Relaxed structures from a DFT study of the fcc Cu(111) / 3 S atoms per nm² / fcc Cu(111) junction

They can include metastable forms and reference structures, such as a clean host or a free molecule. Learned potentials proposed many of the starting structures, and made any amorphous part.

The stack (Cu118S2), relaxed in r2SCAN under constraints:
120
Lattice="8.7585 0 0 -4.3793 7.5851 0 0 0 32" pbc="T T F"
Cu 2.92 0 6.5
Cu 7.299 0 6.5
Cu 0.73 1.264 6.5
Cu 5.109 1.264 6.5
Cu -1.46 2.528 6.5
Cu 2.92 2.528 6.5
Cu 0.73 3.793 6.5
Cu 5.109 3.793 6.5
Cu -1.46 5.057 6.5
Cu 2.92 5.057 6.5
Cu -3.649 6.321 6.5
Cu 0.73 6.321 6.5
Cu 1.46 0 8.564
Cu 5.839 0 8.564
Cu -0.73 1.264 8.564
Cu 3.649 1.264 8.564
Cu 1.46 2.528 8.564
Cu 5.839 2.528 8.564
Cu -0.73 3.793 8.564
Cu 3.649 3.793 8.564
Cu -2.92 5.057 8.564
Cu 1.46 5.057 8.564
Cu -0.73 6.321 8.564
Cu 3.649 6.321 8.564
Cu 0 0 10.62
Cu 2.196 1.264 10.624
Cu 6.581 1.265 10.62
Cu 0.003 2.53 10.626
Cu 4.388 2.529 10.626
Cu -2.179 3.795 10.62
Cu 2.197 3.795 10.62
Cu 0.01 5.052 10.621
Cu 4.386 5.059 10.618
Cu -2.185 6.317 10.614
Cu 2.2 6.319 10.626
Cu 0.007 7.584 10.625
Cu 7.302 0.002 12.696
Cu 0.725 1.267 12.679
Cu 5.135 1.264 12.669
Cu -1.455 2.531 12.693
Cu 2.927 2.538 12.671
Cu 0.749 3.784 12.696
Cu 5.128 3.806 12.676
Cu -1.439 5.059 12.686
Cu 2.936 5.05 12.693
Cu -3.643 6.329 12.682
Cu 0.755 6.31 12.683
Cu -1.455 7.572 12.668
Cu 1.42 0.006 14.732
Cu 5.838 5.044 14.73
Cu -0.692 6.292 14.733
Cu -0.726 1.263 14.777
Cu 1.451 2.535 14.779
Cu 5.874 2.545 14.778
Cu -0.709 3.772 14.763
Cu 3.657 3.823 14.777
Cu 1.465 5.052 14.778
Cu 3.63 6.32 14.762
Cu 1.484 7.58 14.78
S 3.682 1.316 14.911
S -2.202 6.29 16.736
Cu -0.002 0.028 16.864
Cu 4.442 0.018 16.912
Cu 2.174 1.317 16.911
Cu 6.611 1.289 16.883
Cu 0.017 2.556 16.867
Cu 4.402 2.564 16.915
Cu -2.174 3.785 16.867
Cu 2.191 3.836 16.881
Cu 0.031 5.074 16.865
Cu 4.366 5.063 16.866
Cu 2.209 6.346 16.868
Cu 7.319 0.021 18.949
Cu 0.734 3.824 18.949
Cu 2.938 0.036 18.976
Cu 0.728 1.298 18.961
Cu 5.125 1.28 18.962
Cu 2.921 2.55 18.959
Cu -1.454 2.558 18.952
Cu 5.113 3.802 18.969
Cu -1.444 5.07 18.973
Cu 2.937 5.077 18.952
Cu -3.653 6.344 18.976
Cu 0.758 6.342 18.965
Cu 1.475 0.025 21.02
Cu 5.862 0.023 21.025
Cu -0.717 1.289 21.019
Cu 3.668 1.291 21.031
Cu 5.855 2.549 21.026
Cu 1.473 2.556 21.023
Cu -0.714 3.813 21.025
Cu 3.662 3.814 21.025
Cu -2.905 5.08 21.019
Cu 1.479 5.078 21.019
Cu -0.714 6.345 21.02
Cu 3.661 6.343 21.024
Cu 0.023 0.023 23.08
Cu 4.402 0.023 23.08
Cu 2.213 1.288 23.08
Cu 6.592 1.288 23.08
Cu 0.023 2.552 23.08
Cu 4.402 2.552 23.08
Cu -2.167 3.816 23.08
Cu 2.213 3.816 23.08
Cu 0.023 5.08 23.08
Cu 4.402 5.08 23.08
Cu -2.167 6.344 23.08
Cu 2.213 6.344 23.08
Cu 2.943 0.023 25.145
Cu 7.322 0.023 25.145
Cu 0.753 1.288 25.145
Cu 5.132 1.288 25.145
Cu -1.437 2.552 25.145
Cu 2.943 2.552 25.145
Cu 0.753 3.816 25.145
Cu 5.132 3.816 25.145
Cu -1.437 5.08 25.145
Cu 2.943 5.08 25.145
Cu -3.626 6.344 25.145
Cu 0.753 6.344 25.145

The stack (Cu118S2), relaxed in r2SCAN under constraints:
120
Lattice="8.7585 0 0 -4.3793 7.5851 0 0 0 32" pbc="T T F"
Cu 2.92 0 6.5
Cu 7.299 0 6.5
Cu 0.73 1.264 6.5
Cu 5.109 1.264 6.5
Cu -1.46 2.528 6.5
Cu 2.92 2.528 6.5
Cu 0.73 3.793 6.5
Cu 5.109 3.793 6.5
Cu -1.46 5.057 6.5
Cu 2.92 5.057 6.5
Cu -3.649 6.321 6.5
Cu 0.73 6.321 6.5
Cu 1.46 0 8.564
Cu 5.839 0 8.564
Cu -0.73 1.264 8.564
Cu 3.649 1.264 8.564
Cu 1.46 2.528 8.564
Cu 5.839 2.528 8.564
Cu -0.73 3.793 8.564
Cu 3.649 3.793 8.564
Cu -2.92 5.057 8.564
Cu 1.46 5.057 8.564
Cu -0.73 6.321 8.564
Cu 3.649 6.321 8.564
Cu 0.005 0 10.622
Cu 4.383 0 10.624
Cu 2.193 1.266 10.618
Cu 6.573 1.265 10.625
Cu 0.004 2.531 10.622
Cu 4.384 2.531 10.621
Cu -2.188 3.793 10.621
Cu 2.193 3.793 10.624
Cu 0.003 5.06 10.618
Cu 4.384 5.057 10.625
Cu -2.185 6.322 10.625
Cu 2.195 6.322 10.622
Cu 2.922 0.007 12.685
Cu 0.735 1.264 12.686
Cu 5.117 1.264 12.688
Cu -1.448 2.528 12.687
Cu 2.921 2.531 12.687
Cu 0.736 3.8 12.685
Cu 5.117 3.794 12.695
Cu -1.45 5.064 12.686
Cu 2.926 5.059 12.69
Cu -3.642 6.324 12.69
Cu 0.74 6.324 12.687
Cu 2.931 7.579 12.689
Cu 3.649 1.261 14.731
Cu 1.433 2.531 14.745
Cu 5.853 2.519 14.731
Cu -0.715 3.796 14.728
Cu 3.64 3.804 14.743
Cu -2.919 5.075 14.743
Cu -0.711 6.352 14.745
Cu 1.463 0 14.761
Cu 8.032 1.243 14.759
Cu 1.466 5.061 14.761
Cu 3.662 6.307 14.771
Cu 1.484 7.578 14.76
S -1.954 3.95 16.836
Cu 8.744 0.006 16.858
Cu 2.117 1.241 16.857
Cu 6.574 1.254 16.857
S 4.135 2.388 16.861
Cu 0.009 2.522 16.856
Cu 2.168 3.819 16.858
Cu 0.058 5.102 16.857
Cu 4.362 5.085 16.864
Cu 2.192 6.334 16.858
Cu -2.205 6.356 16.863
Cu 0.001 7.57 16.858
Cu 7.271 0.036 18.945
Cu 0.706 1.283 18.954
Cu 5.093 1.271 18.972
Cu -1.467 2.54 18.973
Cu 2.891 2.546 18.982
Cu 0.742 3.813 18.968
Cu 5.08 3.826 18.992
Cu -1.476 5.081 18.982
Cu 2.9 5.097 18.955
Cu 0.711 6.343 18.955
Cu 5.07 6.349 18.958
Cu -1.494 7.579 18.971
Cu 1.44 0.02 21.024
Cu 5.822 0.019 21.022
Cu 3.631 1.28 21.024
Cu 8.014 1.284 21.023
Cu 1.446 2.543 21.025
Cu 5.823 2.55 21.02
Cu -0.739 3.813 21.024
Cu 3.628 3.815 21.026
Cu 1.447 5.08 21.024
Cu 5.823 5.081 21.027
Cu -0.743 6.338 21.026
Cu 3.628 6.349 21.023
Cu -0.009 0.022 23.082
Cu 4.37 0.022 23.082
Cu 2.18 1.286 23.082
Cu 6.559 1.286 23.082
Cu -0.009 2.55 23.082
Cu 4.37 2.55 23.082
Cu -2.199 3.814 23.082
Cu 2.18 3.814 23.082
Cu -0.009 5.079 23.082
Cu 4.37 5.079 23.082
Cu -2.199 6.343 23.082
Cu 2.18 6.343 23.082
Cu 2.91 0.022 25.146
Cu 7.289 0.022 25.146
Cu 0.72 1.286 25.146
Cu 5.1 1.286 25.146
Cu -1.469 2.55 25.146
Cu 2.91 2.55 25.146
Cu 0.72 3.814 25.146
Cu 5.1 3.814 25.146
Cu -1.469 5.079 25.146
Cu 2.91 5.079 25.146
Cu -3.659 6.343 25.146
Cu 0.72 6.343 25.146

The stack (Cu118S2), relaxed in r2SCAN under constraints:
120
Lattice="8.7585 0 0 -4.3793 7.5851 0 0 0 32" pbc="T T F"
Cu 2.92 0 6.5
Cu 7.299 0 6.5
Cu 0.73 1.264 6.5
Cu 5.109 1.264 6.5
Cu -1.46 2.528 6.5
Cu 2.92 2.528 6.5
Cu 0.73 3.793 6.5
Cu 5.109 3.793 6.5
Cu -1.46 5.057 6.5
Cu 2.92 5.057 6.5
Cu -3.649 6.321 6.5
Cu 0.73 6.321 6.5
Cu 1.46 0 8.564
Cu 5.839 0 8.564
Cu -0.73 1.264 8.564
Cu 3.649 1.264 8.564
Cu 1.46 2.528 8.564
Cu 5.839 2.528 8.564
Cu -0.73 3.793 8.564
Cu 3.649 3.793 8.564
Cu -2.92 5.057 8.564
Cu 1.46 5.057 8.564
Cu -0.73 6.321 8.564
Cu 3.649 6.321 8.564
Cu 0.002 0 10.62
Cu 2.198 1.263 10.624
Cu 6.583 1.265 10.619
Cu 0.004 2.53 10.626
Cu 4.389 2.528 10.625
Cu -2.178 3.795 10.62
Cu 2.197 3.796 10.618
Cu 0.011 5.052 10.622
Cu 4.388 5.059 10.619
Cu -2.185 6.316 10.614
Cu 2.2 6.318 10.627
Cu 0.009 7.583 10.624
Cu 7.305 0.001 12.695
Cu 0.73 1.267 12.68
Cu 5.138 1.264 12.666
Cu -1.453 2.53 12.694
Cu 2.929 2.538 12.667
Cu 0.751 3.785 12.695
Cu 5.128 3.8 12.677
Cu 2.939 5.048 12.694
Cu -1.436 5.059 12.687
Cu -3.64 6.328 12.682
Cu 0.756 6.311 12.685
Cu -1.451 7.574 12.666
Cu 1.427 0.004 14.736
Cu 5.84 5.037 14.724
Cu -0.69 6.292 14.742
Cu -0.721 1.265 14.774
Cu 1.457 2.536 14.774
Cu 5.873 2.538 14.773
Cu -0.702 3.776 14.765
Cu 3.659 3.813 14.771
Cu 1.472 5.053 14.776
Cu 3.637 6.322 14.762
Cu 1.49 7.58 14.775
S 3.655 1.252 14.972
S -2.251 6.233 16.742
Cu 0.014 0.034 16.87
Cu 4.464 0.029 16.924
Cu 2.186 1.334 16.922
Cu 6.629 1.298 16.883
Cu 0.032 2.564 16.87
Cu 4.412 2.565 16.916
Cu -2.163 3.779 16.865
Cu 2.205 3.848 16.883
Cu 0.039 5.084 16.871
Cu 4.368 5.061 16.862
Cu 2.219 6.354 16.871
Cu 1.491 0.047 18.985
Cu 5.875 0.037 18.964
Cu -0.689 1.293 18.961
Cu 3.685 1.304 18.974
Cu 1.495 2.564 18.964
Cu 5.879 2.562 18.96
Cu -0.691 3.819 18.959
Cu 3.678 3.832 18.96
Cu -2.887 5.087 18.97
Cu 1.484 5.095 18.961
Cu -0.681 6.36 18.985
Cu 3.672 6.355 18.962
Cu 2.946 0.034 21.031
Cu 7.321 0.035 21.026
Cu 0.754 1.301 21.034
Cu 5.138 1.301 21.032
Cu -1.432 2.559 21.023
Cu 2.948 2.566 21.033
Cu 0.758 3.824 21.025
Cu 5.135 3.827 21.021
Cu -1.433 5.089 21.024
Cu 2.942 5.092 21.024
Cu -3.624 6.354 21.024
Cu 0.761 6.355 21.034
Cu 0.018 0.034 23.085
Cu 4.397 0.034 23.085
Cu 2.207 1.299 23.085
Cu 6.586 1.299 23.085
Cu 0.018 2.563 23.085
Cu 4.397 2.563 23.085
Cu -2.172 3.827 23.085
Cu 2.207 3.827 23.085
Cu 0.018 5.091 23.085
Cu 4.397 5.091 23.085
Cu -2.172 6.355 23.085
Cu 2.207 6.355 23.085
Cu 1.477 0.034 25.149
Cu 5.857 0.034 25.149
Cu -0.712 1.299 25.149
Cu 3.667 1.299 25.149
Cu 1.477 2.563 25.149
Cu 5.857 2.563 25.149
Cu -0.712 3.827 25.149
Cu 3.667 3.827 25.149
Cu -2.902 5.091 25.149
Cu 1.477 5.091 25.149
Cu -0.712 6.355 25.149
Cu 3.667 6.355 25.149

The stack (Cu118S2), relaxed in r2SCAN under constraints:
120
Lattice="8.7585 0 0 -4.3793 7.5851 0 0 0 32" pbc="T T F"
Cu 2.92 0 6.5
Cu 7.299 0 6.5
Cu 0.73 1.264 6.5
Cu 5.109 1.264 6.5
Cu -1.46 2.528 6.5
Cu 2.92 2.528 6.5
Cu 0.73 3.793 6.5
Cu 5.109 3.793 6.5
Cu -1.46 5.057 6.5
Cu 2.92 5.057 6.5
Cu -3.649 6.321 6.5
Cu 0.73 6.321 6.5
Cu 1.46 0 8.564
Cu 5.839 0 8.564
Cu -0.73 1.264 8.564
Cu 3.649 1.264 8.564
Cu 1.46 2.528 8.564
Cu 5.839 2.528 8.564
Cu -0.73 3.793 8.564
Cu 3.649 3.793 8.564
Cu -2.92 5.057 8.564
Cu 1.46 5.057 8.564
Cu -0.73 6.321 8.564
Cu 3.649 6.321 8.564
Cu 0.008 0 10.628
Cu 4.39 0.003 10.624
Cu 2.199 1.267 10.626
Cu 6.579 1.26 10.616
Cu 0.011 2.526 10.617
Cu 4.386 2.526 10.615
Cu -2.181 3.793 10.618
Cu 2.194 3.792 10.623
Cu 0.013 5.057 10.615
Cu 4.386 5.058 10.625
Cu -2.18 6.323 10.625
Cu 2.194 6.319 10.625
Cu 2.94 0.007 12.691
Cu 0.752 1.264 12.69
Cu 5.126 1.262 12.685
Cu -1.442 2.523 12.675
Cu 2.942 2.533 12.688
Cu 0.748 3.79 12.685
Cu 5.122 3.779 12.664
Cu -1.429 5.051 12.663
Cu 2.924 5.056 12.688
Cu -3.635 6.324 12.679
Cu 0.737 6.316 12.688
Cu 2.93 7.579 12.689
Cu -0.715 1.261 14.732
Cu 5.817 2.492 14.727
Cu -0.664 3.798 14.725
Cu 1.468 0.046 14.784
Cu 3.663 1.262 14.78
Cu 1.501 2.528 14.766
Cu 3.645 3.791 14.779
Cu 1.471 5.057 14.778
Cu -0.709 6.327 14.778
Cu 3.62 6.349 14.787
Cu 1.456 7.563 14.766
S 5.76 5.176 14.915
S -1.47 2.569 16.677
Cu 7.288 0.013 16.878
Cu 2.928 0.051 16.884
Cu 0.744 1.288 16.877
Cu 5.087 1.29 16.875
Cu 2.909 2.562 16.876
Cu 0.741 3.831 16.874
Cu 5.057 3.822 16.914
Cu -1.44 5.119 16.907
Cu 2.887 5.089 16.887
Cu -3.669 6.375 16.927
Cu 0.722 6.359 16.873
Cu -0.001 0.026 18.973
Cu 4.381 0.041 18.954
Cu 2.177 1.296 18.955
Cu 6.558 1.288 18.982
Cu 0.008 2.562 18.984
Cu 4.359 2.559 18.969
Cu -2.201 3.838 18.983
Cu 2.176 3.825 18.954
Cu 0.006 5.1 18.964
Cu 4.369 5.083 18.968
Cu -2.185 6.353 18.963
Cu 2.189 6.362 18.955
Cu 1.451 0.031 21.03
Cu 5.826 0.029 21.032
Cu -0.741 1.298 21.024
Cu 3.633 1.296 21.023
Cu 1.454 2.561 21.031
Cu 5.827 2.563 21.026
Cu -0.741 3.828 21.026
Cu 3.631 3.826 21.03
Cu -2.935 5.095 21.036
Cu 1.45 5.093 21.023
Cu -0.739 6.359 21.027
Cu 3.638 6.352 21.031
Cu 2.899 0.033 23.085
Cu 7.278 0.033 23.085
Cu 0.709 1.297 23.085
Cu 5.089 1.297 23.085
Cu 2.899 2.561 23.085
Cu 7.278 2.561 23.085
Cu 0.709 3.826 23.085
Cu 5.089 3.826 23.085
Cu -1.48 5.09 23.085
Cu 2.899 5.09 23.085
Cu 0.709 6.354 23.085
Cu 5.089 6.354 23.085
Cu 4.359 0.033 25.15
Cu 8.738 0.033 25.15
Cu 2.169 1.297 25.15
Cu 6.548 1.297 25.15
Cu -0.021 2.561 25.15
Cu 4.359 2.561 25.15
Cu 2.169 3.826 25.15
Cu 6.548 3.826 25.15
Cu -0.021 5.09 25.15
Cu 4.359 5.09 25.15
Cu -2.21 6.354 25.15
Cu 2.169 6.354 25.15

The stack (Cu118S2), relaxed in r2SCAN under constraints:
120
Lattice="8.7585 0 0 -4.3793 7.5851 0 0 0 32" pbc="T T F"
Cu 2.92 0 6.5
Cu 7.299 0 6.5
Cu 0.73 1.264 6.5
Cu 5.109 1.264 6.5
Cu -1.46 2.528 6.5
Cu 2.92 2.528 6.5
Cu 0.73 3.793 6.5
Cu 5.109 3.793 6.5
Cu -1.46 5.057 6.5
Cu 2.92 5.057 6.5
Cu -3.649 6.321 6.5
Cu 0.73 6.321 6.5
Cu 1.46 0 8.564
Cu 5.839 0 8.564
Cu -0.73 1.264 8.564
Cu 3.649 1.264 8.564
Cu 1.46 2.528 8.564
Cu 5.839 2.528 8.564
Cu -0.73 3.793 8.564
Cu 3.649 3.793 8.564
Cu -2.92 5.057 8.564
Cu 1.46 5.057 8.564
Cu -0.73 6.321 8.564
Cu 3.649 6.321 8.564
Cu 4.379 0 10.621
Cu 2.193 1.269 10.621
Cu 6.577 1.262 10.628
Cu 0.01 2.533 10.621
Cu 4.385 2.528 10.621
Cu -2.182 3.793 10.621
Cu 2.2 3.795 10.62
Cu 0.006 5.062 10.621
Cu 4.391 5.05 10.623
Cu -2.188 6.32 10.62
Cu 2.198 6.319 10.623
Cu -4.37 7.583 10.624
Cu 2.9 0 12.678
Cu 0.748 1.264 12.666
Cu 5.109 1.272 12.668
Cu -1.452 2.542 12.669
Cu 2.933 2.53 12.684
Cu 0.756 3.818 12.676
Cu 5.128 3.777 12.693
Cu 2.948 5.048 12.691
Cu -1.45 5.056 12.682
Cu -3.638 6.302 12.692
Cu 0.739 6.316 12.666
Cu 2.941 7.57 12.674
Cu 3.628 1.285 14.788
S -0.519 1.472 14.791
Cu 1.526 2.565 14.787
Cu 5.832 2.551 14.787
Cu -0.729 3.829 14.785
Cu 3.664 3.79 14.788
Cu 1.48 5.039 14.786
Cu 5.841 5.049 14.788
Cu -0.792 6.29 14.789
Cu 3.675 6.285 14.784
S 1.184 7.493 14.8
Cu -2.907 7.568 14.787
Cu 2.892 0.001 16.899
Cu 0.739 1.262 16.91
Cu 5.099 1.273 16.908
Cu -1.459 2.544 16.908
Cu 2.923 2.53 16.892
Cu 0.748 3.819 16.899
Cu 5.121 3.777 16.882
Cu 2.941 5.047 16.883
Cu -1.459 5.055 16.893
Cu 0.728 6.312 16.914
Cu 5.112 6.3 16.883
Cu 2.93 7.57 16.892
Cu 6.574 1.261 18.947
Cu 4.376 0 18.959
Cu 2.189 1.269 18.957
Cu 0.008 2.533 18.959
Cu 4.381 2.527 18.958
Cu -2.186 3.792 18.959
Cu 2.197 3.795 18.959
Cu 4.387 5.049 18.956
Cu 0 5.061 18.96
Cu -2.19 6.318 18.96
Cu 2.195 6.32 18.953
Cu -4.376 7.582 18.951
Cu 1.456 0 21.021
Cu 5.838 0 21.023
Cu 3.645 1.262 21.022
Cu 8.025 1.262 21.022
Cu 1.458 2.529 21.026
Cu 5.839 2.525 21.021
Cu -0.73 3.792 21.021
Cu 3.649 3.791 21.022
Cu 1.459 5.056 21.021
Cu 5.838 5.054 21.023
Cu -0.732 6.32 21.027
Cu 3.648 6.32 21.018
Cu 0.723 1.262 23.08
Cu 5.102 1.262 23.08
Cu 2.912 2.526 23.08
Cu 7.292 2.526 23.08
Cu 0.723 3.79 23.08
Cu 5.102 3.79 23.08
Cu -1.467 5.055 23.08
Cu 2.912 5.055 23.08
Cu 0.723 6.319 23.08
Cu 5.102 6.319 23.08
Cu -1.467 7.583 23.08
Cu 2.912 7.583 23.08
Cu 2.183 1.262 25.144
Cu 6.562 1.262 25.144
Cu -0.007 2.526 25.144
Cu 4.372 2.526 25.144
Cu 2.183 3.79 25.144
Cu 6.562 3.79 25.144
Cu -0.007 5.055 25.144
Cu 4.372 5.055 25.144
Cu -2.197 6.319 25.144
Cu 2.183 6.319 25.144
Cu -0.007 7.583 25.144
Cu 4.372 7.583 25.144

The stack (Cu118S2), relaxed in r2SCAN under constraints:
120
Lattice="8.7585 0 0 -4.3793 7.5851 0 0 0 32" pbc="T T F"
Cu 2.92 0 6.5
Cu 7.299 0 6.5
Cu 0.73 1.264 6.5
Cu 5.109 1.264 6.5
Cu -1.46 2.528 6.5
Cu 2.92 2.528 6.5
Cu 0.73 3.793 6.5
Cu 5.109 3.793 6.5
Cu -1.46 5.057 6.5
Cu 2.92 5.057 6.5
Cu -3.649 6.321 6.5
Cu 0.73 6.321 6.5
Cu 1.46 0 8.564
Cu 5.839 0 8.564
Cu -0.73 1.264 8.564
Cu 3.649 1.264 8.564
Cu 1.46 2.528 8.564
Cu 5.839 2.528 8.564
Cu -0.73 3.793 8.564
Cu 3.649 3.793 8.564
Cu -2.92 5.057 8.564
Cu 1.46 5.057 8.564
Cu -0.73 6.321 8.564
Cu 3.649 6.321 8.564
Cu 0.005 0.003 10.615
Cu 4.387 0.002 10.624
Cu 2.199 1.268 10.624
Cu 6.578 1.26 10.624
Cu 0.008 2.527 10.625
Cu 4.384 2.526 10.615
Cu -2.182 3.792 10.625
Cu 2.191 3.793 10.618
Cu 0.009 5.057 10.626
Cu 4.385 5.057 10.62
Cu -2.182 6.322 10.625
Cu 2.191 6.321 10.618
Cu 2.934 0.008 12.689
Cu 0.743 1.256 12.686
Cu 5.122 1.273 12.686
Cu -1.445 2.522 12.689
Cu 2.929 2.53 12.687
Cu 0.739 3.787 12.69
Cu 5.112 3.784 12.665
Cu -1.443 5.057 12.672
Cu 2.925 5.057 12.675
Cu -3.646 6.33 12.665
Cu 0.739 6.328 12.69
Cu 2.929 7.584 12.687
Cu 3.643 3.75 14.735
Cu 1.461 5.057 14.729
Cu 3.643 6.364 14.735
Cu 1.474 0.014 14.773
Cu 5.841 0.024 14.766
Cu -0.718 1.266 14.778
Cu 3.662 1.264 14.778
Cu 1.462 2.505 14.766
Cu 5.854 2.516 14.773
Cu -0.686 3.776 14.779
Cu -0.686 6.339 14.779
S -2.827 5.058 14.952
S 2.896 5.057 16.704
Cu 2.987 0.025 16.887
Cu 7.354 0.014 16.881
Cu 0.787 1.266 16.875
Cu 5.166 1.265 16.875
Cu -1.393 2.506 16.887
Cu 2.974 2.516 16.881
Cu 0.755 3.776 16.874
Cu 5.185 3.751 16.919
Cu -1.392 5.058 16.924
Cu 0.755 6.339 16.874
Cu -3.573 6.365 16.919
Cu 1.52 0 18.966
Cu 5.894 0.009 18.965
Cu -0.673 1.257 18.967
Cu 3.706 1.275 18.967
Cu 1.515 2.523 18.965
Cu 5.899 2.531 18.966
Cu -0.669 3.788 18.963
Cu 3.716 3.785 18.988
Cu -2.855 5.058 18.979
Cu 1.512 5.058 18.981
Cu -0.669 6.329 18.963
Cu 3.716 6.331 18.989
Cu 0.065 0.005 21.039
Cu 4.441 0.004 21.029
Cu 2.25 1.262 21.03
Cu 6.63 1.27 21.03
Cu 0.062 2.528 21.029
Cu 4.444 2.527 21.039
Cu -2.121 3.795 21.036
Cu 2.252 3.793 21.029
Cu 0.061 5.058 21.028
Cu 4.443 5.058 21.034
Cu -2.121 6.322 21.036
Cu 2.252 6.324 21.029
Cu 2.99 0.002 23.089
Cu 7.369 0.002 23.089
Cu 0.8 1.266 23.089
Cu 5.179 1.266 23.089
Cu -1.39 2.53 23.089
Cu 2.99 2.53 23.089
Cu 0.8 3.795 23.089
Cu 5.179 3.795 23.089
Cu -1.39 5.059 23.089
Cu 2.99 5.059 23.089
Cu -3.579 6.323 23.089
Cu 0.8 6.323 23.089
Cu 1.53 0.002 25.154
Cu 5.909 0.002 25.154
Cu -0.66 1.266 25.154
Cu 3.719 1.266 25.154
Cu 1.53 2.53 25.154
Cu 5.909 2.53 25.154
Cu -0.66 3.795 25.154
Cu 3.719 3.795 25.154
Cu -2.85 5.059 25.154
Cu 1.53 5.059 25.154
Cu -0.66 6.323 25.154
Cu 3.719 6.323 25.154

The stack (Cu118S2), relaxed in r2SCAN under constraints:
120
Lattice="8.7585 0 0 -4.3793 7.5851 0 0 0 32" pbc="T T F"
Cu 2.92 0 6.5
Cu 7.299 0 6.5
Cu 0.73 1.264 6.5
Cu 5.109 1.264 6.5
Cu -1.46 2.528 6.5
Cu 2.92 2.528 6.5
Cu 0.73 3.793 6.5
Cu 5.109 3.793 6.5
Cu -1.46 5.057 6.5
Cu 2.92 5.057 6.5
Cu -3.649 6.321 6.5
Cu 0.73 6.321 6.5
Cu 1.46 0 8.564
Cu 5.839 0 8.564
Cu -0.73 1.264 8.564
Cu 3.649 1.264 8.564
Cu 1.46 2.528 8.564
Cu 5.839 2.528 8.564
Cu -0.73 3.793 8.564
Cu 3.649 3.793 8.564
Cu -2.92 5.057 8.564
Cu 1.46 5.057 8.564
Cu -0.73 6.321 8.564
Cu 3.649 6.321 8.564
Cu 0.012 0 10.622
Cu 4.379 0.003 10.622
Cu 2.194 1.272 10.621
Cu 6.576 1.265 10.626
Cu 0.009 2.535 10.622
Cu 4.385 2.53 10.624
Cu -2.182 3.796 10.623
Cu 2.201 3.796 10.621
Cu 0.004 5.062 10.62
Cu 4.392 5.051 10.623
Cu -2.186 6.32 10.622
Cu 2.196 6.319 10.618
Cu 2.899 0.004 12.677
Cu 0.747 1.269 12.667
Cu 5.11 1.275 12.673
Cu -1.451 2.545 12.674
Cu 2.935 2.532 12.691
Cu 0.756 3.821 12.675
Cu 5.129 3.779 12.7
Cu -1.45 5.057 12.69
Cu 2.951 5.052 12.688
Cu -3.639 6.305 12.691
Cu 0.736 6.319 12.663
Cu 2.939 7.574 12.654
Cu 1.477 0 14.786
Cu 3.636 1.297 14.789
S -0.493 1.436 14.808
Cu 1.528 2.578 14.786
Cu 5.832 2.562 14.789
Cu -0.735 3.834 14.786
Cu 3.661 3.811 14.785
Cu 1.47 5.049 14.781
Cu -2.925 5.068 14.785
Cu -0.793 6.301 14.786
Cu 3.662 6.318 14.782
S 1.217 7.457 14.803
Cu 0.01 0.015 16.906
Cu 4.367 0.024 16.918
Cu 2.216 1.288 16.902
Cu 6.56 1.298 16.92
Cu 0.004 2.562 16.92
Cu 4.377 2.574 16.889
Cu 2.191 3.82 16.884
Cu 6.548 3.827 16.888
Cu -0.018 5.056 16.901
Cu 4.37 5.094 16.875
Cu -2.196 6.343 16.884
Cu 2.189 6.328 16.905
Cu 1.462 0.03 18.961
Cu 5.839 0.024 18.96
Cu -0.73 1.287 18.96
Cu 3.655 1.296 18.967
Cu 1.461 2.555 18.958
Cu 5.835 2.558 18.957
Cu -0.739 3.815 18.968
Cu 3.647 3.827 18.964
Cu -2.927 5.087 18.963
Cu 1.453 5.081 18.961
Cu -0.732 6.346 18.958
Cu 3.646 6.351 18.955
Cu 2.911 0.029 21.026
Cu 7.291 0.028 21.027
Cu 0.721 1.292 21.027
Cu 5.105 1.292 21.028
Cu -1.469 2.554 21.028
Cu 2.91 2.556 21.024
Cu 0.723 3.821 21.025
Cu 5.103 3.818 21.025
Cu -1.466 5.087 21.024
Cu 2.913 5.087 21.025
Cu -3.66 6.35 21.025
Cu 0.722 6.35 21.027
Cu -0.012 0.028 23.084
Cu 4.367 0.028 23.084
Cu 2.177 1.292 23.084
Cu 6.556 1.292 23.084
Cu -0.012 2.556 23.084
Cu 4.367 2.556 23.084
Cu -2.202 3.82 23.084
Cu 2.177 3.82 23.084
Cu -0.012 5.085 23.084
Cu 4.367 5.085 23.084
Cu -2.202 6.349 23.084
Cu 2.177 6.349 23.084
Cu 1.447 0.028 25.148
Cu 5.827 0.028 25.148
Cu -0.742 1.292 25.148
Cu 3.637 1.292 25.148
Cu 1.447 2.556 25.148
Cu 5.827 2.556 25.148
Cu -0.742 3.82 25.148
Cu 3.637 3.82 25.148
Cu -2.932 5.085 25.148
Cu 1.447 5.085 25.148
Cu -0.742 6.349 25.148
Cu 3.637 6.349 25.148
